Relaxed point defects in C4H4O3N2 (P212121)

Each is one defect in a periodic cell, named by the atoms that it adds and removes. Nearby atoms may have rearranged, and its site needn't be the most stable one. Unless it was free, the lattice is the bulk crystal's, which may come from another functional.

O in place of one H atom (C32H31N16O25, charge +1), loosely relaxed in r2SCAN+rVV10:
104
Lattice="4.7802 -7.0091 0 -4.7802 -7.0091 0 0 0 -14.4794" pbc="T T T"
H -1.344 -9.333 -14.206
O 0.97 -4.082 -14.21
O 1.045 -11.082 -14.096
H -0.919 -2.142 -13.971
C 0.203 -4.493 -13.352
C 0.233 -11.455 -13.265
C -1.151 -9.375 -13.135
O 0.925 -6.814 -12.977
H -0.31 -8.72 -12.892
C -1.089 -2.389 -12.928
N -0.818 -10.741 -12.758
O -3.865 -6.762 -12.762
H 2.653 -9.203 -12.664
C 0.162 -5.902 -12.738
N -0.802 -3.801 -12.743
C 0.162 -12.837 -12.585
H -2.035 -9.069 -12.578
H -0.425 -1.785 -12.306
C -1.576 -11.541 -11.902
N -0.902 -5.87 -11.875
C -1.519 -4.634 -11.88
N 3.841 -5.748 -11.775
O 2.141 -4.229 -11.384
H -1.317 -6.646 -11.34
O -2.533 -4.336 -11.271
H 3.405 -6.511 -11.235
H 1.379 -10.04 -10.41
H 1.344 -3.021 -10.387
O -2.186 -7.737 -10.329
O 2.586 -7.722 -10.346
N 0.93 -9.27 -9.899
N 0.922 -2.251 -9.855
C 1.557 -8.047 -9.769
C -3.215 -8.044 -9.744
C -0.172 -9.353 -9.084
O -0.944 -10.281 -8.969
H -2.64 -5.633 -8.974
H 2.111 -5.639 -8.984
C -0.176 -2.313 -9.038
H 0.414 -12.207 -8.858
N 0.825 -7.268 -8.884
N -3.939 -7.247 -8.865
H 0.377 -5.221 -8.885
O -0.959 -3.231 -8.909
C -3.59 -5.881 -8.505
C 1.158 -5.897 -8.524
C -0.231 -7.985 -8.373
C -0.222 -0.937 -8.348
O -1.042 -7.611 -7.547
O 3.748 -7.554 -7.529
H -3.506 -5.816 -7.422
H 1.235 -5.826 -7.44
H -1.13 -4.65 -7.102
H -1.116 -11.644 -7.02
O 1.317 -9.967 -6.929
O 1.387 -2.932 -6.882
C -2.587 -9.532 -6.078
C 2.144 -9.55 -6.15
C -1.188 -4.592 -6.017
C -1.168 -11.596 -5.933
H -1.948 -5.286 -5.649
H 2.848 -5.279 -5.57
H -0.22 -4.828 -5.58
N -1.546 -3.228 -5.648
H -0.199 -11.847 -5.506
N -1.513 -10.233 -5.548
O 1.37 -7.272 -5.519
O -3.346 -7.245 -5.473
C -2.556 -8.159 -5.374
C 2.17 -8.18 -5.442
C -0.854 -2.441 -4.755
C -0.819 -9.445 -4.658
N 3.267 -8.248 -4.62
N -1.458 -8.232 -4.549
H 3.694 -7.472 -4.104
O 0.17 -2.728 -4.139
O 0.209 -9.745 -4.044
H -1.044 -7.448 -4.041
H 0.935 -3.788 -3.213
H 0.804 -11.003 -3.105
O -0.285 -6.096 -3.132
O -0.447 -13.287 -3.031
C 0.724 -5.744 -2.557
N 1.343 -4.539 -2.618
C 0.602 -13.02 -2.47
N 1.223 -11.77 -2.543
H 0.756 -8.362 -2.479
C 1.485 -7.917 -1.787
C -2.473 -4.73 -1.765
C 2.465 -4.455 -1.821
H 0.11 -1.451 -1.781
O -1.526 -10.553 -1.745
N -3.417 -6.819 -1.657
N 1.498 -6.575 -1.685
H -2.932 -8.843 -1.645
O -1.698 -3.788 -1.542
H 2.569 -9.653 -1.435
C -3.734 -8.192 -1.296
O 2.349 -8.572 -1.171
C -2.323 -6.134 -1.172
C 2.556 -5.797 -1.091
O -1.443 -6.545 -0.45
O 3.368 -6.17 -0.299
H -3.821 -8.259 -0.211

O in place of one H atom (C32H31N16O25, charge -1), loosely relaxed in r2SCAN+rVV10:
104
Lattice="4.7802 -7.0091 0 -4.7802 -7.0091 0 0 0 -14.4794" pbc="T T T"
H -1.117 -9.241 -14.303
H -1.343 -2.342 -14.268
O 1.045 -11.018 -14.07
O 0.95 -4.033 -14.134
C 0.183 -11.417 -13.319
C 0.15 -4.431 -13.314
C -1.195 -9.328 -13.22
C -1.283 -2.38 -13.183
H -2.207 -9.093 -12.895
N -0.891 -10.701 -12.838
H 2.529 -9.149 -12.751
N -0.913 -3.73 -12.784
H -0.534 -1.669 -12.825
H -0.486 -8.645 -12.745
O -3.921 -6.72 -12.733
O 0.904 -6.719 -12.74
C 0.085 -12.8 -12.641
C 0.125 -5.799 -12.608
C -1.645 -11.485 -11.983
N 3.745 -5.704 -11.862
C -1.613 -4.524 -11.895
N -0.947 -5.721 -11.76
O 2.099 -4.16 -11.412
H 3.322 -6.459 -11.304
O -2.653 -4.242 -11.312
H -1.367 -6.49 -11.22
H 1.441 -9.979 -10.484
H 1.384 -2.957 -10.488
O -2.114 -7.714 -10.353
O 2.688 -7.689 -10.344
N 1.01 -9.215 -9.941
N 0.976 -2.204 -9.918
C -3.147 -8.015 -9.768
C 1.644 -8.006 -9.785
O -0.872 -10.24 -9.058
C -0.094 -9.313 -9.136
C -0.107 -2.293 -9.087
H 2.201 -5.609 -8.956
O -0.892 -3.213 -8.984
N -3.848 -7.24 -8.863
N 0.911 -7.232 -8.906
H -2.512 -5.653 -8.885
H 0.471 -5.183 -8.904
H 0.558 -12.191 -8.734
C 1.235 -5.866 -8.526
C -0.159 -7.953 -8.41
C -3.465 -5.906 -8.426
C -0.139 -0.936 -8.358
O -0.983 -7.569 -7.611
O 3.827 -7.55 -7.551
H 1.281 -5.807 -7.441
H -3.37 -5.914 -7.341
H -1.15 -11.672 -7.241
H -1.101 -4.724 -7.058
O 1.465 -9.954 -7.021
O 1.388 -2.831 -6.962
C -1.183 -11.656 -6.153
C 2.234 -9.587 -6.151
C -2.553 -9.552 -6.117
C -1.142 -4.654 -5.973
H 2.848 -5.358 -5.797
H -0.21 -11.928 -5.748
N -1.507 -10.317 -5.706
O 1.501 -7.292 -5.6
H -1.87 -5.362 -5.568
N -1.506 -3.292 -5.614
H -0.17 -4.87 -5.537
C 2.261 -8.223 -5.438
O -3.215 -7.319 -5.324
C -2.442 -8.269 -5.244
C -0.783 -9.589 -4.733
C -0.801 -2.51 -4.7
N 3.326 -8.309 -4.58
N -1.38 -8.42 -4.412
O 0.287 -10.013 -4.271
O 0.213 -2.83 -4.108
H 3.757 -7.543 -4.045
H 0.99 -11.078 -3.281
O -0.25 -5.855 -3.247
O -0.208 -13.383 -3.081
H 1.29 -3.787 -3.018
H -0.746 -8.148 -2.827
N 1.424 -11.802 -2.679
C 0.772 -5.765 -2.605
N 1.595 -4.646 -2.557
C -3.965 -6.015 -2.516
H 1.432 -8.737 -2.395
O -0.495 -8.236 -1.865
N 1.351 -6.741 -1.781
C -2.305 -4.633 -1.822
H 0.383 -1.436 -1.802
C 0.859 -8.146 -1.669
C 2.624 -4.81 -1.679
O -1.587 -3.663 -1.681
N -3.235 -6.744 -1.582
O -1.282 -11.043 -1.364
H -2.685 -8.743 -1.369
C -3.557 -8.111 -1.195
C 2.463 -6.248 -1.153
C -2.233 -5.965 -1.05
H 1.112 -8.469 -0.656
O 3.197 -6.808 -0.357
H -3.832 -8.134 -0.142
O -1.475 -6.249 -0.144

O in place of one N atom (C32H32N15O25, charge +1), loosely relaxed in r2SCAN+rVV10:
104
Lattice="4.7802 -7.0091 0 -4.7802 -7.0091 0 0 0 -14.4794" pbc="T T T"
H -1.341 -9.334 -14.321
O 0.879 -4.009 -14.171
H -1.32 -2.314 -14.216
O 1.035 -11.008 -14.029
C 0.157 -11.436 -13.307
C 0.115 -4.435 -13.348
C -1.294 -9.391 -13.235
C -1.287 -2.348 -13.128
N -0.95 -10.754 -12.854
H -0.534 -8.7 -12.861
H -2.262 -9.143 -12.803
O 0.84 -6.743 -12.788
H 2.514 -9.097 -12.729
O -3.873 -6.705 -12.69
C 0.071 -5.822 -12.673
N -0.939 -3.714 -12.739
H -0.53 -1.658 -12.748
C 0.096 -12.815 -12.62
C 3.096 -4.548 -11.997
N 3.746 -5.751 -11.851
C -1.572 -4.534 -11.885
N -1.016 -5.753 -11.815
O 2.045 -4.256 -11.437
H 3.338 -6.516 -11.305
H -1.417 -6.511 -11.228
O -2.612 -4.304 -11.162
H 1.935 -10.382 -10.925
H 1.466 -2.975 -10.515
O 2.604 -7.789 -10.42
O -2.023 -7.717 -10.292
O 0.988 -9.271 -9.945
N 1.064 -2.23 -9.926
C 1.609 -8.041 -9.782
C -3.079 -8.034 -9.747
C -0.065 -2.324 -9.158
C -0.11 -9.358 -9.069
O -0.865 -3.238 -9.122
O -0.835 -10.301 -9.04
H 2.202 -5.663 -8.953
N -3.823 -7.275 -8.864
N 0.916 -7.297 -8.881
H 0.463 -5.253 -8.885
H 0.563 -12.226 -8.827
H -2.493 -5.679 -8.8
C 1.243 -5.921 -8.509
C -3.487 -5.926 -8.431
C -0.138 -0.975 -8.411
C -0.139 -8.014 -8.34
O 3.785 -7.601 -7.644
O -0.946 -7.64 -7.526
H 1.299 -5.867 -7.424
H -3.497 -5.902 -7.343
H -1.083 -4.675 -7.064
H -1.059 -11.718 -7.018
O 1.425 -9.919 -7.019
O 1.405 -2.953 -6.938
C 2.21 -9.541 -6.164
C -2.582 -9.577 -6.098
C -1.178 -4.609 -5.981
C -1.165 -11.642 -5.937
N -1.518 -10.275 -5.582
O 1.463 -7.252 -5.597
H -1.953 -5.295 -5.63
H 2.83 -5.313 -5.595
N -1.531 -3.243 -5.626
O -3.33 -7.288 -5.528
H -0.23 -4.853 -5.505
H -0.225 -11.894 -5.449
C -2.55 -8.206 -5.389
C 2.24 -8.173 -5.45
C -0.793 -9.477 -4.704
C -0.821 -2.456 -4.722
N -1.452 -8.275 -4.571
N 3.318 -8.251 -4.609
O 0.257 -9.771 -4.151
H 3.73 -7.49 -4.055
O 0.2 -2.773 -4.131
H -1.04 -7.505 -4.027
H 1.019 -10.984 -3.197
H 1.009 -3.983 -3.204
O -0.227 -13.283 -3.104
O -0.258 -6.264 -3.101
N 1.428 -4.748 -2.658
N 1.429 -11.742 -2.635
C -3.986 -5.951 -2.518
C 0.78 -5.959 -2.533
H 0.209 -8.374 -1.772
C -2.27 -4.651 -1.8
C 2.523 -4.679 -1.84
O -1.479 -10.768 -1.696
N 1.501 -6.756 -1.651
O -1.501 -3.725 -1.651
H 0.217 -1.342 -1.723
H -2.836 -8.783 -1.616
H 1.935 -8.804 -1.632
N -3.268 -6.733 -1.617
C -3.611 -8.101 -1.258
C 1.152 -8.122 -1.291
C 2.561 -6.052 -1.137
C -2.225 -6.017 -1.09
O -1.425 -6.39 -0.25
O 3.362 -6.434 -0.305
H -3.692 -8.165 -0.174
H 1.049 -8.187 -0.209

O in place of one N atom (C32H32N15O25, charge -1, atomic moments summing to 1.3 μB), loosely relaxed in r2SCAN+rVV10:
104
Lattice="4.7802 -7.0091 0 -4.7802 -7.0091 0 0 0 -14.4794" pbc="T T T"
H -1.328 -9.288 -14.235
H -1.288 -2.373 -14.227
O 0.993 -11.01 -14.108
O 0.998 -4.009 -14.111
C 0.162 -11.416 -13.314
C 0.201 -4.478 -13.28
C -1.248 -9.357 -13.152
C -1.232 -2.389 -13.139
N -0.903 -10.726 -12.799
H -0.48 -8.667 -12.79
O -3.892 -6.709 -12.798
H -0.464 -1.689 -12.802
H -2.206 -9.117 -12.696
H 2.587 -9.105 -12.72
O 0.902 -6.764 -12.746
N -0.893 -3.743 -12.73
C 0.103 -12.802 -12.648
C 0.147 -5.786 -12.629
C -1.631 -11.531 -11.928
C -1.557 -4.522 -11.856
N -0.949 -5.707 -11.757
N 3.792 -5.737 -11.83
H 3.365 -6.519 -11.305
O 2.136 -4.221 -11.321
H -1.365 -6.479 -11.223
O -2.69 -4.291 -11.228
H 1.917 -10.398 -10.858
H 1.327 -3.012 -10.471
O 2.716 -7.759 -10.388
O -2.23 -7.725 -10.433
O 1.048 -9.241 -10.035
N 0.905 -2.247 -9.923
C -3.23 -8.04 -9.81
C 1.65 -8.034 -9.833
O -0.808 -10.355 -9.188
C -0.131 -9.338 -9.175
C -0.167 -2.316 -9.081
N 0.911 -7.321 -8.963
H 2.153 -5.657 -8.958
H 0.503 -12.196 -8.895
N -3.921 -7.258 -8.895
H -2.566 -5.693 -8.928
H 0.413 -5.293 -8.859
O -0.947 -3.239 -8.941
C -0.197 -8.075 -8.494
C 1.204 -5.969 -8.525
C -3.549 -5.905 -8.513
C -0.201 -0.948 -8.377
O -1.036 -7.659 -7.673
O 3.78 -7.569 -7.544
H 1.264 -5.96 -7.438
H -3.505 -5.858 -7.427
H -1.062 -11.635 -7.094
H -1.047 -4.678 -7.072
O 1.435 -2.901 -6.982
O 1.378 -10 -6.852
C -2.538 -9.517 -6.162
C 2.221 -9.576 -6.09
C -1.154 -11.598 -6.008
C -1.117 -4.614 -5.988
H 2.849 -5.28 -5.673
N -1.494 -10.238 -5.621
O -3.272 -7.231 -5.567
H -1.894 -5.294 -5.63
N -1.453 -3.248 -5.619
H -0.205 -11.862 -5.545
C -2.495 -8.158 -5.451
O 1.483 -7.285 -5.496
H -0.164 -4.873 -5.533
C 2.268 -8.206 -5.394
C -0.788 -9.465 -4.716
C -0.735 -2.457 -4.741
N -1.424 -8.251 -4.599
N 3.385 -8.267 -4.601
O 0.314 -2.751 -4.176
O 0.225 -9.786 -4.105
H -1.004 -7.492 -4.047
H 3.789 -7.5 -4.045
H 0.942 -10.997 -3.185
H 0.996 -3.968 -3.199
O -0.326 -13.271 -3.087
O -0.254 -6.257 -3.131
N 1.362 -11.761 -2.635
N 1.4 -4.727 -2.634
C 0.711 -12.968 -2.506
C 0.761 -5.941 -2.522
C -2.304 -4.682 -1.841
C 2.472 -4.639 -1.784
O -1.523 -10.729 -1.666
H 0.186 -8.349 -1.719
O -1.521 -3.759 -1.738
H 0.155 -1.373 -1.712
H -2.891 -8.791 -1.614
H 1.912 -8.77 -1.574
N -3.346 -6.747 -1.631
N 1.468 -6.72 -1.622
C -3.673 -8.115 -1.259
C 1.128 -8.084 -1.244
C -2.249 -6.057 -1.151
C 2.523 -6.01 -1.092
O -1.408 -6.476 -0.386
O 3.344 -6.41 -0.291
H -3.743 -8.18 -0.175
H 1.026 -8.121 -0.16

N in place of one C atom (C31H32N17O24, charge +1), loosely relaxed in r2SCAN+rVV10:
104
Lattice="4.7802 -7.0091 0 -4.7802 -7.0091 0 0 0 -14.4794" pbc="T T T"
H -1.578 -9.463 -14.195
O 1.077 -4.262 -14.246
H -0.963 -2.289 -14.125
O 0.942 -10.897 -14.04
C 0.282 -4.609 -13.391
C 0.164 -11.378 -13.233
C -1.428 -9.469 -13.114
O 0.805 -7.011 -13.053
C -0.913 -2.435 -13.046
H -0.693 -8.718 -12.82
O -3.754 -6.642 -12.778
C 0.143 -6.014 -12.773
N -0.676 -3.845 -12.782
N -0.953 -10.783 -12.718
C 0.206 -12.78 -12.587
H -2.37 -9.271 -12.608
H 2.928 -9.162 -12.57
H -0.101 -1.834 -12.629
N -0.866 -5.901 -11.882
C -1.432 -4.626 -11.916
C 3.142 -4.643 -11.874
N 3.884 -5.798 -11.771
H -1.328 -6.653 -11.344
O 2.06 -4.441 -11.345
O -2.428 -4.283 -11.309
H 3.511 -6.595 -11.232
H 1.4 -10.081 -10.423
O -2.165 -7.797 -10.389
O 2.61 -7.776 -10.399
H 1.372 -3.1 -10.401
N 0.95 -9.31 -9.919
N 0.948 -2.315 -9.891
C -3.193 -8.105 -9.797
C 1.591 -8.093 -9.797
C -0.154 -9.394 -9.109
H -2.64 -5.677 -9.055
C -0.157 -2.386 -9.079
H 0.404 -12.271 -8.971
O -0.937 -10.314 -8.994
H 2.176 -5.698 -8.961
N -3.924 -7.307 -8.929
N 0.872 -7.316 -8.905
H 0.446 -5.265 -8.855
O -0.936 -3.304 -8.942
C -3.595 -5.928 -8.595
C 1.22 -5.956 -8.511
C -0.197 -8.023 -8.404
C -0.209 -0.999 -8.409
O -1.015 -7.63 -7.595
O 3.748 -7.608 -7.612
H -3.527 -5.837 -7.513
H 1.296 -5.918 -7.425
H -1.162 -4.705 -7.09
H -1.062 -11.669 -7.013
O 1.355 -9.939 -6.906
O 1.362 -3.042 -6.945
C -2.625 -9.58 -6.159
C 2.189 -9.565 -6.11
C -1.23 -4.666 -6.004
C -1.133 -11.577 -5.93
O -3.47 -7.302 -5.68
H -2.021 -5.34 -5.663
N -1.531 -10.214 -5.603
H -0.272 -4.949 -5.569
N -1.539 -3.299 -5.606
H -0.163 -11.777 -5.479
C -2.649 -8.179 -5.526
O 1.521 -7.257 -5.48
H 2.904 -5.273 -5.549
C 2.278 -8.201 -5.391
C -0.872 -9.362 -4.741
N -1.557 -8.171 -4.701
C -0.803 -2.544 -4.712
N 3.378 -8.32 -4.579
H -1.179 -7.371 -4.198
O 0.142 -9.595 -4.085
H 3.832 -7.562 -4.062
O 0.21 -2.893 -4.109
H 0.982 -4.158 -3.33
O -0.241 -13.246 -3.155
H 0.757 -10.822 -3.233
O -0.231 -6.509 -2.957
N 1.241 -11.544 -2.66
N 1.433 -4.889 -2.744
C 0.752 -12.835 -2.574
C 0.832 -6.097 -2.54
C 2.539 -4.716 -1.938
O -1.536 -10.748 -1.843
H -2.587 -8.54 -1.764
C -2.499 -4.325 -1.813
H 0.435 -1.272 -1.815
N 1.676 -6.836 -1.681
N -3.219 -6.542 -1.707
O -1.914 -3.27 -1.597
H 0.283 -8.209 -1.487
C -3.412 -7.943 -1.365
H 1.847 -8.833 -1.239
C -2.241 -5.728 -1.191
N 1.204 -8.014 -1.058
C 2.69 -6.042 -1.149
O -1.362 -6.078 -0.428
H -3.459 -8.032 -0.28
O 3.488 -6.359 -0.303
H 1.077 -7.799 -0.022

N in place of one C atom (C31H32N17O24, charge -1), loosely relaxed in r2SCAN+rVV10:
104
Lattice="4.7802 -7.0091 0 -4.7802 -7.0091 0 0 0 -14.4794" pbc="T T T"
H -1 -9.6 -14.299
H -1.407 -2.475 -14.261
O 0.965 -4.073 -14.138
O 1.179 -11.508 -13.931
C 0.164 -4.531 -13.356
C 0.25 -11.791 -13.217
C -1.077 -9.625 -13.214
C -1.343 -2.53 -13.176
H -2.08 -9.36 -12.88
N -0.795 -10.988 -12.772
H 2.452 -9.355 -12.752
H -0.34 -8.938 -12.79
O 0.966 -6.827 -12.836
N -0.925 -3.876 -12.807
H -0.619 -1.806 -12.798
C 0.166 -5.928 -12.697
C 0.055 -13.125 -12.486
O -3.995 -7.088 -12.525
N -0.917 -5.902 -11.854
C -1.583 -4.697 -11.917
C 3.166 -4.691 -11.925
N 3.707 -5.948 -11.737
O 2.131 -4.304 -11.388
H -1.31 -6.685 -11.322
O -2.581 -4.429 -11.255
H 3.223 -6.678 -11.199
H 1.343 -10.237 -10.397
O 2.584 -7.969 -10.362
H 1.385 -3.115 -10.437
O -2.11 -7.866 -10.335
N 0.908 -9.461 -9.871
N 0.978 -2.352 -9.876
C 1.544 -8.244 -9.783
C -3.156 -8.149 -9.771
C -0.191 -9.498 -9.056
H 2.091 -5.786 -9.118
H 0.356 -5.377 -9.062
C -0.124 -2.405 -9.068
H -2.608 -5.702 -9.039
O -0.97 -10.415 -8.9
N 0.816 -7.417 -8.946
N -3.883 -7.333 -8.916
O -0.897 -3.327 -8.914
H 0.453 -12.306 -8.804
C 1.135 -6.026 -8.655
C -3.523 -5.978 -8.522
C -0.245 -8.102 -8.401
C -0.176 -1.012 -8.407
O -1.062 -7.677 -7.612
O 3.774 -7.596 -7.628
H 1.201 -5.898 -7.576
H -3.375 -5.953 -7.443
H -1.141 -11.568 -6.916
O 1.364 -9.869 -6.924
H -1.004 -4.518 -6.908
O 1.359 -2.731 -6.764
C 2.149 -9.41 -6.114
C -2.576 -9.377 -5.966
C -1.269 -11.501 -5.836
C -1.174 -4.411 -5.837
O 1.344 -7.11 -5.721
N -1.561 -3.038 -5.552
N -1.537 -10.119 -5.473
C 2.136 -8 -5.491
H -1.968 -5.087 -5.513
H 2.669 -5.113 -5.524
O -3.175 -7.04 -5.44
H -0.367 -11.823 -5.321
C -2.442 -7.997 -5.288
H -0.269 -4.64 -5.277
C -0.885 -2.173 -4.694
C -0.739 -9.337 -4.637
N 3.207 -7.992 -4.646
N -1.328 -8.099 -4.499
O 0.323 -9.677 -4.14
H 3.579 -7.216 -4.082
O 0.143 -2.409 -4.086
H -0.829 -7.324 -3.983
O -0.098 -6.056 -3.304
H 0.967 -3.686 -3.261
O -0.125 -13.117 -3.247
H 1.181 -10.875 -3.169
N 1.477 -4.451 -2.821
N 1.585 -11.68 -2.682
C 0.963 -5.755 -2.72
C -3.893 -5.858 -2.611
N 1.744 -6.543 -1.958
C 2.562 -4.341 -2.007
O -1.507 -10.371 -1.851
C -2.117 -4.663 -1.84
N -3.23 -6.695 -1.726
O -1.319 -3.77 -1.659
H 0.083 -1.15 -1.727
H -3.014 -8.775 -1.627
H 0.225 -8.748 -1.612
H 1.8 -8.979 -1.535
C 2.687 -5.761 -1.387
C -3.71 -8.002 -1.297
C -2.138 -6.057 -1.183
N 0.958 -9.045 -0.958
O 3.526 -6.078 -0.539
H 1.061 -8.217 -0.372
O -1.366 -6.505 -0.358
H -3.777 -8.004 -0.21

N in place of one H atom (C32H31N17O24, charge +2), loosely relaxed in r2SCAN+rVV10:
104
Lattice="4.7802 -7.0091 0 -4.7802 -7.0091 0 0 0 -14.4794" pbc="T T T"
H -1.309 -9.294 -14.216
O 0.979 -4.03 -14.155
O 1.046 -11.165 -14.138
H -1.01 -2.102 -13.969
C 0.216 -11.506 -13.32
C 0.184 -4.453 -13.34
C -1.106 -9.383 -13.151
H -0.238 -8.769 -12.893
O 0.928 -6.773 -12.916
C -1.119 -2.364 -12.916
N -0.826 -10.776 -12.821
N -0.857 -3.776 -12.757
O -3.882 -6.812 -12.748
C 0.141 -5.875 -12.716
C 0.142 -12.886 -12.602
H 2.648 -9.16 -12.577
H -1.973 -9.069 -12.571
H -0.4 -1.77 -12.338
C -1.573 -11.551 -11.935
N -0.954 -5.844 -11.895
C -1.584 -4.617 -11.911
N 3.828 -5.767 -11.797
H -1.357 -6.628 -11.362
O 2.171 -4.215 -11.38
H 3.389 -6.524 -11.25
O -2.599 -4.324 -11.299
H 1.376 -10.047 -10.415
H 1.387 -3.012 -10.428
O -2.137 -7.732 -10.305
O 2.615 -7.74 -10.338
N 0.95 -9.274 -9.882
N 0.965 -2.249 -9.88
C 1.591 -8.057 -9.756
C -3.174 -8.044 -9.741
C -0.145 -9.357 -9.072
C -0.136 -2.331 -9.081
H -2.628 -5.627 -8.963
H 2.163 -5.649 -8.979
O -0.927 -3.241 -8.967
H 0.415 -12.227 -8.861
O -0.931 -10.267 -8.949
N -3.904 -7.259 -8.855
N 0.874 -7.272 -8.86
H 0.427 -5.227 -8.902
C -3.578 -5.883 -8.496
C 1.205 -5.892 -8.52
C -0.187 -0.947 -8.354
C -0.182 -7.97 -8.348
O -0.993 -7.596 -7.528
O 3.77 -7.582 -7.544
H -3.504 -5.816 -7.412
H 1.272 -5.807 -7.437
H -1.135 -4.642 -7.133
H -1.087 -11.654 -6.996
O 1.339 -9.951 -6.955
O 1.433 -2.902 -6.956
C 2.164 -9.551 -6.161
C -2.567 -9.517 -6.117
C -1.176 -4.586 -6.047
C -1.162 -11.579 -5.912
H -1.929 -5.279 -5.664
N -1.533 -3.221 -5.671
N -1.513 -10.204 -5.567
H -0.202 -4.815 -5.617
H -0.204 -11.817 -5.452
O 1.382 -7.267 -5.549
O -3.339 -7.232 -5.535
H 2.845 -5.248 -5.541
C 2.183 -8.168 -5.441
C -2.553 -8.14 -5.398
C -0.832 -2.423 -4.781
C -0.828 -9.414 -4.659
N 3.282 -8.236 -4.635
N -1.483 -8.205 -4.549
O 0.209 -2.71 -4.208
H 3.674 -7.471 -4.068
O 0.186 -9.714 -4.038
H -1.072 -7.417 -4.037
O -0.227 -6.084 -3.224
H 0.974 -3.754 -3.201
O -0.457 -13.263 -3.061
H 0.919 -11.049 -3.137
N 1.313 -11.849 -2.619
C 0.741 -5.736 -2.58
N 1.359 -4.515 -2.613
C 0.614 -13.042 -2.516
H 0.654 -8.363 -2.358
C -2.358 -4.85 -1.84
C 2.456 -4.453 -1.8
H -0.002 -1.462 -1.811
O -1.515 -10.577 -1.671
H -3.053 -8.919 -1.668
C 1.397 -7.934 -1.664
N -3.454 -6.882 -1.688
N 1.449 -6.545 -1.672
O -1.555 -3.955 -1.64
C -3.834 -8.237 -1.329
C -2.328 -6.257 -1.21
H 2.342 -9.604 -1.093
C 2.501 -5.847 -1.1
N 2.214 -8.583 -0.986
O -1.483 -6.698 -0.465
O 3.314 -6.261 -0.316
H 0.855 -1.295 -0.245

N in place of one H atom (C32H31N17O24, charge -2), loosely relaxed in r2SCAN+rVV10:
104
Lattice="4.7802 -7.0091 0 -4.7802 -7.0091 0 0 0 -14.4794" pbc="T T T"
O 0.782 -11.422 -14.358
H -0.518 -2.501 -14.401
H -1.644 -9.556 -14.268
O 1.176 -4.465 -13.961
N 1.232 -8.611 -13.856
C 0.038 -11.688 -13.444
H 2.838 -9.174 -13.38
C -0.878 -2.492 -13.376
C -1.417 -9.585 -13.206
C 0.28 -4.688 -13.168
H -0.62 -8.869 -12.986
N -0.97 -10.931 -12.861
N -0.767 -3.839 -12.863
O -3.927 -6.898 -12.761
H -0.275 -1.81 -12.773
C 0.056 -12.997 -12.644
H -2.309 -9.373 -12.622
C 0.079 -5.894 -12.281
O 0.843 -6.814 -12.077
C -1.662 -4.469 -12.015
C 3.177 -4.656 -11.876
N 3.807 -5.876 -11.754
N -1.142 -5.686 -11.678
O -2.739 -4.025 -11.626
H 3.397 -6.628 -11.179
O 2.22 -4.302 -11.2
H -1.645 -6.395 -11.126
H 1.342 -10.018 -10.486
O -2.226 -7.772 -10.387
H 1.343 -3.063 -10.385
O 2.724 -7.831 -10.254
N 0.967 -9.28 -9.875
N 0.903 -2.289 -9.872
C -3.246 -8.082 -9.778
C 1.639 -8.089 -9.742
C -0.153 -9.315 -9.09
O -0.942 -10.238 -8.959
H -2.673 -5.661 -9.005
H 2.172 -5.64 -9.03
C -0.18 -2.353 -9.026
H 0.376 -12.246 -8.899
N -3.961 -7.288 -8.9
N 0.902 -7.276 -8.892
H 0.445 -5.237 -8.896
O -0.941 -3.297 -8.88
C -3.626 -5.919 -8.548
C 1.235 -5.905 -8.546
C -0.206 -7.946 -8.424
C -0.233 -0.991 -8.357
O -1.055 -7.511 -7.66
O 3.748 -7.584 -7.53
H -3.536 -5.851 -7.464
H 1.332 -5.824 -7.465
H -1.064 -11.565 -6.999
H -1.008 -4.55 -7.002
O 1.349 -9.922 -6.903
O 1.38 -2.811 -6.82
C 2.155 -9.482 -6.102
C -2.554 -9.423 -6.035
C -1.194 -11.518 -5.918
C -1.159 -4.496 -5.925
O 1.393 -7.179 -5.638
H -1.944 -5.191 -5.622
H 2.763 -5.161 -5.616
N -1.545 -3.139 -5.575
N -1.493 -10.148 -5.541
C 2.172 -8.095 -5.454
O -3.203 -7.105 -5.514
H -0.283 -11.829 -5.413
C -2.455 -8.058 -5.369
H -0.243 -4.743 -5.395
C -0.738 -9.366 -4.677
C -0.844 -2.302 -4.714
N -1.353 -8.143 -4.553
N 3.259 -8.118 -4.624
O 0.309 -9.694 -4.13
H 3.657 -7.346 -4.074
O 0.198 -2.563 -4.129
H -0.882 -7.358 -4.03
O -0.095 -13.175 -3.33
H 1.152 -10.901 -3.27
O -0.212 -6.057 -3.345
H 0.979 -3.77 -3.185
C 0.879 -5.861 -2.769
N -3.196 -4.687 -2.784
C -3.856 -5.895 -2.712
N 1.434 -4.57 -2.745
N 1.64 -6.756 -2.115
C 2.555 -4.581 -1.977
C -2.134 -4.638 -1.918
H 0.257 -1.259 -1.89
O -1.451 -10.666 -1.774
H -2.811 -8.779 -1.767
N -3.158 -6.714 -1.842
O -1.391 -3.699 -1.716
C 2.626 -6.06 -1.491
C -3.558 -8.052 -1.44
H 1.665 -9.162 -1.307
C -2.119 -6.021 -1.254
H -0.01 -8.435 -1.018
O 3.461 -6.478 -0.693
C 0.958 -8.732 -0.572
H -3.646 -8.065 -0.355
O -1.371 -6.435 -0.39
